Relaxed structures from a DFT study of the reaction Cl* + H* → HCl(g) (recombinative desorption) at the two atoms of one dimer (Ge-Cl and Ge-H) on otherwise clean Ge(001)-2×1, strained by +1.5% in its plane

They can include metastable forms and reference structures, such as a clean host or a free molecule. Learned potentials proposed many of the starting structures, and made any amorphous part.

A slab (ClGe112H33), relaxed in r2SCAN+rVV10 with the first 64 atoms held:
146
Lattice="16.241 0 0 0 16.241 0 0 0 25" pbc="T T F"
H 2.03 0.848 6
H 6.09 0.848 6
H 10.151 0.848 6
H 14.211 0.848 6
H 2.03 3.212 6
H 6.09 3.212 6
H 10.151 3.212 6
H 14.211 3.212 6
H 2.03 4.908 6
H 6.09 4.908 6
H 10.151 4.908 6
H 14.211 4.908 6
H 2.03 7.272 6
H 6.09 7.272 6
H 10.151 7.272 6
H 14.211 7.272 6
H 2.03 8.969 6
H 6.09 8.969 6
H 10.151 8.969 6
H 14.211 8.969 6
H 2.03 11.333 6
H 6.09 11.333 6
H 10.151 11.333 6
H 14.211 11.333 6
H 2.03 13.029 6
H 6.09 13.029 6
H 10.151 13.029 6
H 14.211 13.029 6
H 2.03 15.393 6
H 6.09 15.393 6
H 10.151 15.393 6
H 14.211 15.393 6
Ge 2.03 2.03 6.987
Ge 6.09 2.03 6.987
Ge 10.151 2.03 6.987
Ge 14.211 2.03 6.987
Ge 2.03 6.09 6.987
Ge 6.09 6.09 6.987
Ge 10.151 6.09 6.987
Ge 14.211 6.09 6.987
Ge 2.03 10.151 6.987
Ge 6.09 10.151 6.987
Ge 10.151 10.151 6.987
Ge 14.211 10.151 6.987
Ge 2.03 14.211 6.987
Ge 6.09 14.211 6.987
Ge 10.151 14.211 6.987
Ge 14.211 14.211 6.987
Ge 0 2.03 8.387
Ge 4.06 2.03 8.387
Ge 8.12 2.03 8.387
Ge 12.181 2.03 8.387
Ge 0 6.09 8.387
Ge 4.06 6.09 8.387
Ge 8.12 6.09 8.387
Ge 12.181 6.09 8.387
Ge 0 10.151 8.387
Ge 4.06 10.151 8.387
Ge 8.12 10.151 8.387
Ge 12.181 10.151 8.387
Ge 0 14.211 8.387
Ge 4.06 14.211 8.387
Ge 8.12 14.211 8.387
Ge 12.181 14.211 8.387
Ge 4.073 0 9.786
Ge 8.057 0 9.78
Ge 12.191 0 9.786
Ge 16.175 0 9.778
Ge 4.119 4.058 9.775
Ge 8.107 4.058 9.78
Ge 12.241 4.059 9.78
Ge 16.224 4.061 9.785
Ge 4.071 8.12 9.784
Ge 8.072 8.12 9.778
Ge 12.203 8.12 9.779
Ge 16.176 8.121 9.78
Ge 4.119 12.182 9.776
Ge 8.107 12.184 9.78
Ge 12.241 12.182 9.78
Ge 16.224 12.181 9.785
Ge 1.992 0.001 11.08
Ge 10.111 0 11.09
Ge 2.064 4.062 11.08
Ge 10.179 4.062 11.08
Ge 1.993 8.121 11.084
Ge 10.131 8.12 11.081
Ge 2.064 12.182 11.08
Ge 10.179 12.18 11.081
Ge 6.064 -0.001 11.28
Ge 14.182 0 11.278
Ge 6.116 4.05 11.266
Ge 14.236 4.065 11.28
Ge 6.072 8.12 11.264
Ge 14.185 8.12 11.283
Ge 6.115 12.189 11.266
Ge 14.236 12.176 11.28
Ge 10.194 6.085 12.435
Ge 10.194 10.155 12.434
Ge 2.03 2.032 12.45
Ge 10.156 2.034 12.458
Ge 2.03 6.089 12.456
Ge 2.031 10.153 12.453
Ge 2.03 14.212 12.453
Ge 10.155 14.208 12.461
Ge 6.089 2.03 12.731
Ge 14.214 2.031 12.725
Ge 6.07 6.085 12.702
Ge 14.198 6.088 12.735
Ge 6.069 10.154 12.703
Ge 14.198 10.153 12.737
Ge 6.089 14.209 12.73
Ge 14.214 14.209 12.724
Ge 0.098 1.906 14.042
Ge 8.218 1.888 14.049
Ge 3.96 2.154 14.042
Ge 12.091 2.155 14.046
Ge 3.962 5.962 14.048
Ge 12.062 5.999 14.037
Ge 8.22 6.088 13.97
Ge 0.092 6.213 14.039
Ge 0.093 10.024 14.039
Ge 8.22 10.151 13.97
Ge 12.061 10.242 14.037
Ge 3.96 10.277 14.046
Ge 3.962 14.084 14.044
Ge 12.093 14.086 14.048
Ge 0.098 14.332 14.042
Ge 8.216 14.351 14.051
Ge 11.191 0 14.816
Ge 9.182 4.001 14.834
Ge 0.995 4.061 14.814
Ge 3.067 8.118 14.816
Ge 0.994 12.176 14.815
Ge 9.181 12.237 14.834
Ge 3.063 16.239 14.813
Ge 9 8.119 15.157
Ge 11.513 8.121 15.189
Ge 8.789 -0.001 15.637
Ge 3.398 4.056 15.634
Ge 11.569 4.076 15.625
Ge 0.665 8.118 15.625
Ge 3.398 12.182 15.635
Ge 11.569 12.165 15.625
Ge 0.662 16.239 15.627
H 11.885 8.122 16.682
Cl 8.199 8.119 17.198

A slab (ClGe112H33), relaxed in r2SCAN+rVV10 with the first 64 atoms held:
146
Lattice="16.241 0 0 0 16.241 0 0 0 25" pbc="T T F"
H 2.03 0.848 6
H 6.09 0.848 6
H 10.151 0.848 6
H 14.211 0.848 6
H 2.03 3.212 6
H 6.09 3.212 6
H 10.151 3.212 6
H 14.211 3.212 6
H 2.03 4.908 6
H 6.09 4.908 6
H 10.151 4.908 6
H 14.211 4.908 6
H 2.03 7.272 6
H 6.09 7.272 6
H 10.151 7.272 6
H 14.211 7.272 6
H 2.03 8.969 6
H 6.09 8.969 6
H 10.151 8.969 6
H 14.211 8.969 6
H 2.03 11.333 6
H 6.09 11.333 6
H 10.151 11.333 6
H 14.211 11.333 6
H 2.03 13.029 6
H 6.09 13.029 6
H 10.151 13.029 6
H 14.211 13.029 6
H 2.03 15.393 6
H 6.09 15.393 6
H 10.151 15.393 6
H 14.211 15.393 6
Ge 2.03 2.03 6.987
Ge 6.09 2.03 6.987
Ge 10.151 2.03 6.987
Ge 14.211 2.03 6.987
Ge 2.03 6.09 6.987
Ge 6.09 6.09 6.987
Ge 10.151 6.09 6.987
Ge 14.211 6.09 6.987
Ge 2.03 10.151 6.987
Ge 6.09 10.151 6.987
Ge 10.151 10.151 6.987
Ge 14.211 10.151 6.987
Ge 2.03 14.211 6.987
Ge 6.09 14.211 6.987
Ge 10.151 14.211 6.987
Ge 14.211 14.211 6.987
Ge 0 2.03 8.387
Ge 4.06 2.03 8.387
Ge 8.12 2.03 8.387
Ge 12.181 2.03 8.387
Ge 0 6.09 8.387
Ge 4.06 6.09 8.387
Ge 8.12 6.09 8.387
Ge 12.181 6.09 8.387
Ge 0 10.151 8.387
Ge 4.06 10.151 8.387
Ge 8.12 10.151 8.387
Ge 12.181 10.151 8.387
Ge 0 14.211 8.387
Ge 4.06 14.211 8.387
Ge 8.12 14.211 8.387
Ge 12.181 14.211 8.387
Ge 4.125 0 9.778
Ge 8.111 0 9.788
Ge 12.245 0.001 9.779
Ge 16.228 0 9.787
Ge 4.074 4.061 9.782
Ge 8.057 4.059 9.781
Ge 12.195 4.057 9.779
Ge 16.18 4.059 9.776
Ge 4.125 8.121 9.781
Ge 8.101 8.12 9.781
Ge 12.231 8.121 9.778
Ge 16.229 8.122 9.787
Ge 4.076 12.181 9.783
Ge 8.059 12.181 9.78
Ge 12.196 12.184 9.778
Ge 16.179 12.182 9.777
Ge 2.068 0.001 11.082
Ge 1.995 4.063 11.08
Ge 10.121 4.057 11.077
Ge 2.069 8.122 11.082
Ge 10.174 8.118 11.082
Ge 1.994 12.182 11.079
Ge 10.123 12.173 11.074
Ge 10.192 16.237 11.091
Ge 6.119 0.001 11.279
Ge 14.236 0.001 11.28
Ge 6.061 4.063 11.277
Ge 14.183 4.054 11.269
Ge 6.118 8.121 11.282
Ge 14.229 8.123 11.268
Ge 6.062 12.18 11.276
Ge 14.183 12.189 11.27
Ge 10.113 6.081 12.432
Ge 10.113 10.155 12.435
Ge 2.029 2.033 12.45
Ge 10.143 2.031 12.46
Ge 2.032 6.091 12.454
Ge 2.029 10.154 12.454
Ge 2.029 14.21 12.452
Ge 10.142 14.198 12.452
Ge 6.083 2.032 12.726
Ge 14.21 2.032 12.728
Ge 6.096 6.086 12.732
Ge 14.225 6.087 12.707
Ge 6.098 10.157 12.729
Ge 14.223 10.156 12.708
Ge 6.088 14.21 12.724
Ge 14.211 14.212 12.731
Ge 3.958 1.908 14.043
Ge 12.082 1.897 14.048
Ge 0.097 2.153 14.039
Ge 0.098 5.963 14.043
Ge 8.234 5.969 14.024
Ge 12.076 6.114 13.978
Ge 3.967 6.216 14.045
Ge 3.969 10.027 14.037
Ge 12.074 10.13 13.982
Ge 0.095 10.276 14.045
Ge 8.233 10.27 14.025
Ge 0.096 14.083 14.047
Ge 8.211 14.087 14.039
Ge 3.963 14.336 14.041
Ge 12.08 14.351 14.045
Ge 8.204 2.161 14.052
Ge 9.106 0.006 14.809
Ge 11.121 4.014 14.831
Ge 3.062 4.064 14.817
Ge 1.001 8.12 14.807
Ge 3.067 12.179 14.811
Ge 11.121 12.234 14.831
Ge 0.997 16.237 14.813
Ge 8.822 8.119 15.119
Ge 11.334 8.12 15.214
Ge 3.396 0 15.629
Ge 11.504 0.003 15.629
Ge 0.657 4.057 15.63
Ge 8.733 4.075 15.641
Ge 3.399 8.124 15.626
Ge 0.662 12.179 15.638
Ge 8.732 12.173 15.633
H 11.854 8.117 16.66
Cl 8.146 8.112 17.207

A slab (Ge112H32), relaxed in r2SCAN+rVV10 with the first 64 atoms held:
144
Lattice="16.241 0 0 0 16.241 0 0 0 25" pbc="T T F"
H 2.03 0.848 6
H 6.09 0.848 6
H 10.151 0.848 6
H 14.211 0.848 6
H 2.03 3.212 6
H 6.09 3.212 6
H 10.151 3.212 6
H 14.211 3.212 6
H 2.03 4.908 6
H 6.09 4.908 6
H 10.151 4.908 6
H 14.211 4.908 6
H 2.03 7.272 6
H 6.09 7.272 6
H 10.151 7.272 6
H 14.211 7.272 6
H 2.03 8.969 6
H 6.09 8.969 6
H 10.151 8.969 6
H 14.211 8.969 6
H 2.03 11.333 6
H 6.09 11.333 6
H 10.151 11.333 6
H 14.211 11.333 6
H 2.03 13.029 6
H 6.09 13.029 6
H 10.151 13.029 6
H 14.211 13.029 6
H 2.03 15.393 6
H 6.09 15.393 6
H 10.151 15.393 6
H 14.211 15.393 6
Ge 2.03 2.03 6.987
Ge 6.09 2.03 6.987
Ge 10.151 2.03 6.987
Ge 14.211 2.03 6.987
Ge 2.03 6.09 6.987
Ge 6.09 6.09 6.987
Ge 10.151 6.09 6.987
Ge 14.211 6.09 6.987
Ge 2.03 10.151 6.987
Ge 6.09 10.151 6.987
Ge 10.151 10.151 6.987
Ge 14.211 10.151 6.987
Ge 2.03 14.211 6.987
Ge 6.09 14.211 6.987
Ge 10.151 14.211 6.987
Ge 14.211 14.211 6.987
Ge 0 2.03 8.387
Ge 4.06 2.03 8.387
Ge 8.12 2.03 8.387
Ge 12.181 2.03 8.387
Ge 0 6.09 8.387
Ge 4.06 6.09 8.387
Ge 8.12 6.09 8.387
Ge 12.181 6.09 8.387
Ge 0 10.151 8.387
Ge 4.06 10.151 8.387
Ge 8.12 10.151 8.387
Ge 12.181 10.151 8.387
Ge 0 14.211 8.387
Ge 4.06 14.211 8.387
Ge 8.12 14.211 8.387
Ge 12.181 14.211 8.387
Ge 4.072 0 9.784
Ge 8.054 0 9.778
Ge 12.193 -0.001 9.784
Ge 16.174 0 9.778
Ge 4.127 4.06 9.778
Ge 8.108 4.061 9.784
Ge 12.247 4.06 9.778
Ge 16.229 4.061 9.784
Ge 4.072 8.12 9.784
Ge 8.054 8.12 9.778
Ge 12.192 8.12 9.784
Ge 16.174 8.121 9.778
Ge 4.127 12.181 9.778
Ge 8.109 12.181 9.784
Ge 12.247 12.181 9.778
Ge 16.229 12.181 9.784
Ge 1.991 0.001 11.08
Ge 10.112 -0.001 11.078
Ge 2.069 4.063 11.079
Ge 10.19 4.061 11.079
Ge 1.991 8.122 11.079
Ge 10.111 8.12 11.079
Ge 2.069 12.183 11.079
Ge 10.19 12.181 11.079
Ge 6.06 0 11.276
Ge 14.181 0 11.276
Ge 6.12 4.06 11.276
Ge 14.241 4.06 11.276
Ge 6.06 8.12 11.277
Ge 14.181 8.12 11.277
Ge 6.12 12.18 11.277
Ge 14.241 12.18 11.276
Ge 2.03 2.033 12.45
Ge 10.15 2.03 12.448
Ge 2.03 10.153 12.45
Ge 10.15 10.15 12.45
Ge 2.03 6.092 12.453
Ge 10.15 6.09 12.454
Ge 2.03 14.213 12.453
Ge 10.15 14.211 12.453
Ge 6.09 2.03 12.726
Ge 14.21 2.03 12.726
Ge 6.09 6.09 12.725
Ge 14.211 6.09 12.725
Ge 6.09 10.15 12.726
Ge 14.211 10.15 12.726
Ge 6.09 14.211 12.724
Ge 14.211 14.21 12.724
Ge 0.096 1.903 14.039
Ge 8.218 1.906 14.038
Ge 3.963 2.154 14.039
Ge 12.083 2.155 14.038
Ge 3.965 5.963 14.042
Ge 12.086 5.964 14.042
Ge 0.095 6.213 14.041
Ge 8.215 6.216 14.043
Ge 0.097 10.023 14.04
Ge 8.217 10.025 14.039
Ge 3.963 10.274 14.039
Ge 12.083 10.274 14.039
Ge 3.966 14.083 14.042
Ge 12.085 14.083 14.041
Ge 0.095 14.333 14.041
Ge 8.216 14.336 14.041
Ge 0.994 4.057 14.81
Ge 9.115 4.062 14.81
Ge 3.065 8.118 14.809
Ge 11.186 8.119 14.81
Ge 0.994 12.178 14.811
Ge 9.116 12.181 14.809
Ge 3.065 16.238 14.808
Ge 11.185 16.239 14.807
Ge 8.783 0.001 15.626
Ge 3.396 4.058 15.627
Ge 11.517 4.059 15.627
Ge 0.663 8.118 15.627
Ge 8.784 8.121 15.628
Ge 3.397 12.178 15.628
Ge 11.517 12.179 15.626
Ge 0.663 16.239 15.626
